Relaxed structures: Fm-3m LuS(100) on I4/mcm CuAl2(211)

10 cells of LuS(100) on 4 of CuAl2(211), with [01-1] along [01-1]; the film is strained by +2.8% and +0.3% in the plane and −0.1% along its normal. The learned potential PET-MAD placed the film on the substrate, for up to three pairs of terminations. DFT then relaxed up to 6 Å on each side of the interface, with the rest of the substrate held and the rest of the film rigid, and the same atoms of each slab alone.

The interface (80 Al, 40 Cu, 50 Lu and 50 S atoms), relaxed in r2SCAN+rVV10:
220
Lattice="-1.3279 7.5546 0 -19.4643 0 0 0 0 38.4" pbc="T T F"
Cu -17.543 7.14 7.388
Cu -12.676 7.14 7.388
Cu -7.81 7.14 7.388
Cu -2.944 7.14 7.388
Al -18.683 0.107 7.841
Al -13.817 0.107 7.841
Al -8.95 0.107 7.841
Al -4.085 0.107 7.841
Al -18.651 3.017 7.76
Al -13.785 3.017 7.76
Al -8.919 3.017 7.76
Al -4.053 3.017 7.76
Al -16.495 5.007 7.948
Al -11.629 5.007 7.948
Al -6.763 5.007 7.948
Al -1.897 5.007 7.948
Al -16.242 1.858 8.165
Al -11.376 1.858 8.165
Al -6.51 1.858 8.165
Al -1.644 1.858 8.165
Cu -18.925 5.418 8.391
Cu -14.059 5.418 8.391
Cu -9.193 5.418 8.391
Cu -4.327 5.418 8.391
Cu -15.27 3.693 9.66
Cu -10.404 3.693 9.66
Cu -5.538 3.693 9.66
Cu -0.672 3.693 9.66
Al -17.752 7.131 9.883
Al -12.885 7.131 9.883
Al -8.019 7.131 9.883
Al -3.153 7.131 9.883
Al -18.92 1.485 10.183
Al -14.054 1.485 10.183
Al -9.188 1.485 10.183
Al -4.322 1.485 10.183
Al -17.723 4.081 10.302
Al -12.857 4.081 10.302
Al -7.991 4.081 10.302
Al -3.124 4.081 10.302
Al -20.238 6.038 10.556
Al -15.372 6.038 10.556
Al -10.506 6.038 10.556
Al -5.64 6.038 10.556
Cu -16.477 1.936 10.788
Cu -11.61 1.936 10.788
Cu -6.744 1.936 10.788
Cu -1.878 1.936 10.788
Cu -17.68 0.215 11.973
Cu -12.814 0.215 11.973
Cu -7.947 0.215 11.973
Cu -3.082 0.215 11.973
Al -15.256 3.683 12.188
Al -10.389 3.683 12.188
Al -5.523 3.683 12.188
Al -0.657 3.683 12.188
Al -17.77 5.612 12.481
Al -12.903 5.612 12.481
Al -8.037 5.612 12.481
Al -3.171 5.612 12.481
Al -15.262 0.647 12.586
Al -10.396 0.647 12.586
Al -5.53 0.647 12.586
Al -0.664 0.647 12.586
Al -17.771 2.563 12.861
Al -12.9 2.565 12.902
Al -8.015 2.596 12.881
Al -3.171 2.591 12.893
Cu -20.197 6.03 13.079
Cu -15.339 6.027 13.116
Cu -10.498 6.041 13.1
Cu -5.621 6.065 13.103
Cu -16.548 4.298 14.263
Cu -11.675 4.318 14.31
Cu -1.935 4.349 14.277
Cu -6.782 4.402 14.325
Al -17.613 0.206 14.474
Al -12.782 0.194 14.538
Al -7.957 0.262 14.501
Al -3.149 0.309 14.552
Al -10.422 2.174 14.77
Al -5.558 2.2 14.788
Al -0.731 2.2 14.798
Al -15.297 2.11 14.865
Al -14.103 4.702 14.899
Al -9.24 4.756 14.862
Al -4.354 4.867 14.93
Al -18.977 4.756 14.952
Al -2.062 6.744 15.073
Al -16.593 6.682 15.209
Al -11.754 6.641 15.291
Al -6.903 6.79 15.288
Cu -17.734 2.549 15.352
Cu -12.877 2.54 15.419
Cu -7.987 2.627 15.366
Cu -3.154 2.665 15.461
Cu -18.934 0.835 16.489
Cu -9.215 0.863 16.64
Cu -14.036 0.808 16.737
Cu -4.369 1.007 16.788
Al -16.667 4.366 16.768
Al -11.831 4.342 16.923
Al -1.877 4.398 16.855
Al -7.123 4.538 16.924
Al -11.596 1.173 17.048
Al -9.345 6.326 16.996
Al -14.169 6.15 17.117
Al -6.805 1.427 17.153
Al -1.877 1.373 17.202
Al -19.086 6.281 17.183
Al -4.521 6.361 17.211
Al -16.524 1.313 17.284
Al -9.431 3.193 17.267
Al -4.646 3.48 17.28
Al -19.009 3.122 17.419
Al -14.293 3.212 17.378
Cu -2.104 6.706 17.499
Cu -16.663 6.613 17.688
Cu -11.783 6.612 17.914
Cu -6.988 6.791 17.869
Lu -8.782 1.074 19.496
Lu -12.674 0.289 19.72
Lu -5.064 1.727 19.732
Lu -16.96 3.351 19.655
Lu -9.463 4.82 19.654
Lu -1.182 2.602 19.967
Lu -13.189 4.197 19.951
Lu -5.667 5.452 19.973
Lu -1.954 6.327 20.061
Lu -17.673 7.205 20.11
S -18.542 1.063 20.333
S -11.028 2.559 20.275
S -7.265 3.279 20.301
S -3.437 4.012 20.297
S -19.157 4.879 20.329
S -15.449 5.597 20.318
S -11.64 6.423 20.289
S -7.928 7.065 20.271
S -2.852 0.288 20.358
S -14.752 1.874 20.352
S -12.552 0.322 22.809
S -8.789 1.058 22.839
S -5.043 1.807 22.816
S -1.272 2.572 22.836
S -16.972 3.349 22.826
S -13.199 4.107 22.828
S -9.463 4.841 22.809
S -5.699 5.574 22.815
S -1.94 6.35 22.847
Lu -2.834 0.294 22.93
Lu -18.515 1.074 22.927
Lu -14.746 1.852 22.935
Lu -11.008 2.569 22.9
Lu -7.254 3.319 22.915
Lu -3.495 4.07 22.92
Lu -19.193 4.85 22.931
Lu -15.412 5.626 22.921
Lu -11.672 6.366 22.928
S -17.632 7.126 22.868
Lu -7.894 7.091 22.911
Lu -12.552 0.309 25.561
S -2.82 0.309 25.561
S -18.524 1.064 25.561
Lu -8.792 1.064 25.561
S -14.764 1.819 25.561
Lu -5.032 1.819 25.561
S -11.004 2.575 25.561
Lu -1.272 2.575 25.561
Lu -16.976 3.33 25.561
S -7.244 3.33 25.561
Lu -13.216 4.086 25.561
S -3.484 4.086 25.561
S -19.188 4.841 25.561
Lu -9.456 4.841 25.561
S -15.428 5.597 25.561
Lu -5.696 5.597 25.561
S -11.668 6.352 25.561
Lu -1.936 6.352 25.561
Lu -17.64 7.108 25.561
S -7.908 7.108 25.561
S -12.551 0.311 28.191
S -8.791 1.067 28.191
S -5.031 1.822 28.191
S -1.271 2.578 28.191
S -16.975 3.333 28.191
S -13.215 4.088 28.191
S -9.455 4.844 28.191
S -5.695 5.599 28.191
S -1.935 6.355 28.191
S -17.639 7.11 28.191
Lu -2.818 0.31 28.25
Lu -18.522 1.065 28.25
Lu -14.762 1.821 28.25
Lu -11.002 2.576 28.25
Lu -7.242 3.332 28.25
Lu -3.482 4.087 28.25
Lu -19.186 4.843 28.25
Lu -15.426 5.598 28.25
Lu -11.666 6.353 28.25
Lu -7.906 7.109 28.25
Lu -12.549 0.305 30.748
Lu -8.789 1.061 30.748
Lu -5.029 1.816 30.748
Lu -1.268 2.572 30.748
Lu -16.973 3.327 30.748
Lu -13.213 4.083 30.748
Lu -9.453 4.838 30.748
Lu -5.692 5.594 30.748
Lu -1.933 6.349 30.748
Lu -17.637 7.105 30.748
S -2.816 0.308 31.049
S -18.52 1.064 31.049
S -14.76 1.819 31.049
S -11 2.574 31.049
S -7.24 3.33 31.049
S -3.48 4.085 31.049
S -19.184 4.841 31.049
S -15.424 5.596 31.049
S -11.664 6.352 31.049
S -7.904 7.107 31.049

The strained slab of Fm-3m LuS(100) alone (50 Lu and 50 S atoms), relaxed in r2SCAN+rVV10:
100
Lattice="-1.3279 7.5546 0 -19.4643 0 0 0 0 24" pbc="T T F"
S -2.837 0.332 6.511
S -18.541 1.087 6.511
S -14.781 1.843 6.511
S -11.021 2.598 6.511
S -7.261 3.354 6.511
S -3.501 4.109 6.511
S -19.205 4.865 6.511
S -15.445 5.62 6.511
S -11.685 6.376 6.511
S -7.925 7.131 6.511
Lu -12.569 0.332 6.878
Lu -8.809 1.087 6.878
Lu -5.049 1.843 6.878
Lu -1.288 2.599 6.878
Lu -16.993 3.353 6.878
Lu -13.233 4.109 6.878
Lu -9.473 4.864 6.878
Lu -5.713 5.62 6.878
Lu -1.953 6.375 6.878
Lu -17.657 7.131 6.878
Lu -2.837 0.332 9.279
Lu -18.541 1.089 9.279
Lu -14.781 1.843 9.279
Lu -11.021 2.599 9.279
Lu -7.261 3.355 9.278
Lu -3.501 4.11 9.278
Lu -19.205 4.865 9.278
Lu -15.445 5.621 9.278
Lu -11.685 6.376 9.278
Lu -7.925 7.132 9.279
S -12.569 0.333 9.402
S -8.809 1.088 9.402
S -5.049 1.844 9.402
S -1.289 2.599 9.402
S -16.993 3.355 9.402
S -13.233 4.11 9.402
S -9.473 4.865 9.402
S -5.713 5.621 9.402
S -1.953 6.376 9.402
S -17.657 7.132 9.402
Lu -12.569 0.333 12.002
S -2.837 0.333 12.002
S -18.542 1.088 12.002
Lu -8.809 1.088 12.002
S -14.781 1.844 12.002
Lu -5.049 1.844 12.002
S -11.021 2.599 12.002
Lu -1.289 2.599 12.002
Lu -16.994 3.355 12.002
S -7.261 3.355 12.002
Lu -13.233 4.11 12.002
S -3.501 4.11 12.002
S -19.206 4.866 12.002
Lu -9.473 4.866 12.002
S -15.445 5.621 12.002
Lu -5.713 5.621 12.002
S -11.685 6.377 12.002
Lu -1.953 6.377 12.002
Lu -17.657 7.132 12.002
S -7.925 7.132 12.002
S -12.569 0.336 14.632
S -8.809 1.091 14.632
S -5.048 1.847 14.632
S -1.288 2.602 14.632
S -16.993 3.357 14.632
S -13.232 4.113 14.632
S -9.472 4.868 14.632
S -5.712 5.624 14.632
S -1.952 6.379 14.632
S -17.657 7.135 14.632
Lu -2.835 0.334 14.691
Lu -18.539 1.09 14.691
Lu -14.779 1.845 14.691
Lu -11.019 2.6 14.691
Lu -7.259 3.356 14.691
Lu -3.499 4.111 14.691
Lu -19.203 4.867 14.691
Lu -15.443 5.622 14.691
Lu -11.683 6.378 14.691
Lu -7.923 7.133 14.691
Lu -12.566 0.33 17.189
Lu -8.806 1.085 17.189
Lu -5.046 1.841 17.189
Lu -1.286 2.596 17.189
Lu -16.99 3.352 17.189
Lu -13.23 4.107 17.189
Lu -9.47 4.863 17.189
Lu -5.71 5.618 17.189
Lu -1.95 6.373 17.189
Lu -17.654 7.129 17.189
S -2.833 0.332 17.49
S -18.537 1.088 17.49
S -14.777 1.843 17.49
S -11.017 2.599 17.49
S -7.257 3.354 17.49
S -3.497 4.11 17.49
S -19.201 4.865 17.49
S -15.441 5.621 17.49
S -11.681 6.376 17.49
S -7.921 7.132 17.49
